Relaxed structures: Pm-3m VIr3(110) on P-43m Cu3VS4(110)

2 cells of VIr3(110) on 1 of Cu3VS4(110), with [1-10] along [001]; the film is strained by −0.6% and −0.6% in the plane and +0.4% along its normal. The learned potential PET-MAD placed the film on the substrate, for up to three pairs of terminations. DFT then relaxed up to 6 Å on each side of the interface, with the rest of the substrate held and the rest of the film rigid, and the same atoms of each slab alone.

The interface (18 Cu, 30 Ir, 24 S and 16 V atoms), relaxed in r2SCAN+rVV10:
88
Lattice="5.3421 0 0 0 7.5549 0 0 0 48" pbc="T T F"
S 3.956 0.12 6.632
Cu 2.902 1.986 6.994
Cu 0 0.023 8.443
S 1.426 5.793 8.404
V 2.669 7.538 8.438
S 1.362 1.861 8.526
S 3.94 7.523 10.244
Cu 2.628 5.657 10.332
Cu 2.695 1.869 10.37
S 3.943 3.78 10.448
S 1.397 1.975 12.247
Cu 0 3.777 12.247
V 2.671 3.777 12.247
S 1.397 5.58 12.247
S 3.945 3.777 14.049
Cu 2.671 1.889 14.136
Cu 2.671 5.666 14.136
S 3.945 0 14.222
Cu 0 0 16.024
V 2.671 0 16.024
S 1.397 1.802 16.024
S 1.397 5.753 16.024
S 3.945 0 17.827
Cu 2.671 1.889 17.913
Cu 2.671 5.666 17.913
S 3.945 3.777 18
S 1.397 1.975 19.802
Cu 0 3.777 19.802
V 2.671 3.777 19.802
S 1.397 5.58 19.802
S 3.945 3.777 21.604
Cu 2.671 1.889 21.691
Cu 2.671 5.666 21.691
S 3.945 0 21.777
S 1.382 1.79 23.554
S 1.382 5.762 23.554
V 2.669 7.553 23.577
Cu 5.332 7.553 23.585
S 3.91 3.774 25.273
Cu 2.704 1.865 25.378
Cu 2.704 5.684 25.378
S 3.978 7.552 25.436
Cu 0.178 3.779 26.776
V 2.735 3.773 27.197
S 1.504 1.887 27.36
S 1.506 5.66 27.361
Cu 4.081 7.545 28.063
S 4.302 3.765 28.689
Ir 0.084 1.836 29.402
Ir 2.737 1.848 29.372
Ir 0.085 5.698 29.401
Ir 2.737 5.687 29.374
V 4.116 7.545 30.657
Ir 1.446 3.767 30.793
Ir 1.445 7.545 30.785
V 4.092 3.767 30.869
Ir 0.111 1.878 32.091
Ir 2.786 1.874 32.078
Ir 0.111 5.656 32.091
Ir 2.786 5.66 32.079
V 1.448 3.767 33.374
V 1.431 7.545 33.408
Ir 4.116 3.767 33.493
Ir 4.115 7.545 33.452
Ir 0.106 1.879 34.779
Ir 2.777 1.877 34.78
Ir 0.106 5.656 34.779
Ir 2.777 5.655 34.78
Ir 1.441 3.768 36.128
V 4.112 3.767 36.128
Ir 1.441 7.546 36.128
V 4.112 7.544 36.128
Ir 0.104 1.878 37.476
Ir 2.776 1.878 37.477
Ir 0.104 5.656 37.476
Ir 2.776 5.656 37.477
V 1.442 3.767 38.817
Ir 4.112 3.769 38.825
V 1.442 7.545 38.817
Ir 4.112 7.546 38.825
Ir 0.1 1.878 40.242
Ir 2.781 1.878 40.238
Ir 0.1 5.655 40.242
Ir 2.781 5.655 40.238
V 4.111 3.766 41.298
V 4.111 7.544 41.298
Ir 1.441 3.769 41.397
Ir 1.441 7.546 41.397

The strained slab of Pm-3m VIr3(110) alone (30 Ir and 10 V atoms), relaxed in r2SCAN+rVV10:
40
Lattice="5.3421 0 0 0 7.5549 0 0 0 25.6" pbc="T T F"
Ir 0.066 1.876 6.854
Ir 2.836 1.876 6.854
Ir 0.066 5.653 6.854
Ir 2.836 5.654 6.854
V 4.122 3.765 8.004
V 4.122 7.542 8.004
Ir 1.451 3.765 8.113
Ir 1.451 7.542 8.113
Ir 0.122 1.876 9.465
Ir 2.779 1.876 9.465
Ir 0.122 5.654 9.465
Ir 2.779 5.654 9.465
V 1.45 3.765 10.759
Ir 4.121 3.765 10.822
V 1.45 7.542 10.759
Ir 4.121 7.543 10.822
Ir 0.115 1.877 12.131
Ir 2.786 1.875 12.132
Ir 0.115 5.654 12.131
Ir 2.786 5.653 12.132
Ir 1.45 3.766 13.481
V 4.121 3.765 13.481
Ir 1.45 7.544 13.481
V 4.121 7.542 13.481
Ir 0.113 1.876 14.829
Ir 2.785 1.876 14.829
Ir 0.113 5.654 14.829
Ir 2.785 5.654 14.829
V 1.451 3.765 16.169
Ir 4.12 3.767 16.178
V 1.451 7.543 16.169
Ir 4.12 7.544 16.178
Ir 0.109 1.876 17.595
Ir 2.789 1.876 17.59
Ir 0.109 5.653 17.595
Ir 2.789 5.653 17.59
Ir 1.45 3.767 18.749
V 4.12 3.764 18.65
Ir 1.45 7.544 18.749
V 4.12 7.542 18.65

The interface (18 Cu, 30 Ir, 24 S and 16 V atoms), relaxed in r2SCAN+rVV10:
88
Lattice="5.3421 0 0 0 7.5549 0 0 0 50.4" pbc="T T F"
S 3.956 0.12 7.149
Cu 2.902 1.986 7.511
S 1.426 5.793 8.921
Cu 0 0.023 8.96
S 1.362 1.861 9.043
V 2.669 7.538 8.955
Cu 2.628 5.657 10.849
S 3.94 7.523 10.761
Cu 2.695 1.869 10.887
S 3.943 3.78 10.965
S 1.397 1.975 12.764
Cu 0 3.777 12.764
V 2.671 3.777 12.764
S 1.397 5.58 12.764
S 3.945 3.777 14.566
S 3.945 0 14.74
Cu 2.671 1.889 14.653
Cu 2.671 5.666 14.653
Cu 0 0 16.542
V 2.671 0 16.542
S 1.397 1.802 16.542
S 1.397 5.753 16.542
S 3.945 0 18.344
Cu 2.671 1.889 18.43
Cu 2.671 5.666 18.43
S 3.945 3.777 18.517
S 1.397 1.975 20.319
Cu 0 3.777 20.319
V 2.671 3.777 20.319
S 1.397 5.58 20.319
S 3.945 3.777 22.121
Cu 2.671 1.889 22.208
Cu 2.671 5.666 22.208
S 3.945 0 22.294
V 2.67 0.007 24.093
S 1.386 1.801 24.083
S 1.399 5.757 24.099
Cu 5.341 7.553 24.092
S 3.95 0.019 25.892
Cu 2.635 1.891 25.985
S 3.883 3.782 26.014
Cu 2.685 5.692 25.986
Cu 0.074 3.708 27.611
S 1.357 5.592 27.821
S 1.458 1.952 27.89
V 2.666 3.758 27.898
S 4.145 3.67 29.521
Cu 1.565 5.557 29.997
Ir 0.3 3.591 31.284
V 2.856 3.6 31.406
Ir 0.274 7.41 31.35
V 3.009 7.411 31.449
Ir 1.623 1.74 32.535
Ir 1.637 5.501 32.506
Ir 4.291 1.72 32.581
Ir 4.298 5.521 32.569
V 0.25 7.39 33.944
Ir 2.926 7.391 33.926
V 0.297 3.619 33.957
Ir 2.973 3.622 33.964
Ir 1.609 1.726 35.291
Ir 4.283 1.723 35.29
Ir 1.606 5.508 35.292
Ir 4.282 5.51 35.288
Ir 0.272 3.618 36.642
V 2.943 3.616 36.642
Ir 0.272 7.395 36.642
V 2.943 7.394 36.642
Ir 1.608 1.728 37.99
Ir 4.279 1.727 37.991
Ir 1.608 5.505 37.99
Ir 4.279 5.504 37.991
Ir 2.943 3.617 39.315
Ir 2.943 7.395 39.315
V 0.274 3.615 39.37
V 0.274 7.393 39.37
Ir 1.605 1.726 40.66
Ir 4.283 1.728 40.661
Ir 1.605 5.503 40.66
Ir 4.283 5.505 40.661
Ir 0.274 3.617 41.996
Ir 0.274 7.395 41.996
V 2.946 3.617 42.139
V 2.946 7.394 42.139
Ir 1.657 1.728 43.271
Ir 4.237 1.726 43.273
Ir 1.657 5.505 43.271
Ir 4.237 5.503 43.273

The strained slab of Pm-3m VIr3(110) alone (30 Ir and 10 V atoms), relaxed in r2SCAN+rVV10:
40
Lattice="5.3421 0 0 0 7.5549 0 0 0 25.6" pbc="T T F"
Ir 0.267 3.631 6.847
Ir 0.267 7.409 6.847
V 2.939 3.632 6.96
V 2.939 7.409 6.96
Ir 1.613 1.742 7.982
Ir 4.263 1.742 7.981
Ir 1.613 5.52 7.982
Ir 4.263 5.52 7.981
V 0.268 3.632 9.444
Ir 2.938 3.632 9.416
V 0.268 7.409 9.444
Ir 2.938 7.409 9.416
Ir 1.601 1.743 10.764
Ir 4.275 1.743 10.765
Ir 1.601 5.52 10.764
Ir 4.275 5.52 10.765
Ir 0.267 3.632 12.12
V 2.939 3.631 12.12
Ir 0.267 7.41 12.12
V 2.939 7.408 12.12
Ir 1.603 1.743 13.468
Ir 4.275 1.742 13.469
Ir 1.603 5.52 13.468
Ir 4.275 5.519 13.469
V 0.269 3.63 14.848
Ir 2.938 3.632 14.793
V 0.269 7.407 14.848
Ir 2.938 7.41 14.793
Ir 1.6 1.741 16.138
Ir 4.278 1.743 16.139
Ir 1.6 5.518 16.138
Ir 4.278 5.52 16.139
Ir 0.27 3.632 17.474
Ir 0.27 7.41 17.474
V 2.941 3.631 17.617
V 2.941 7.409 17.617
Ir 1.653 1.743 18.749
Ir 1.653 5.52 18.749
Ir 4.232 1.741 18.75
Ir 4.232 5.518 18.75
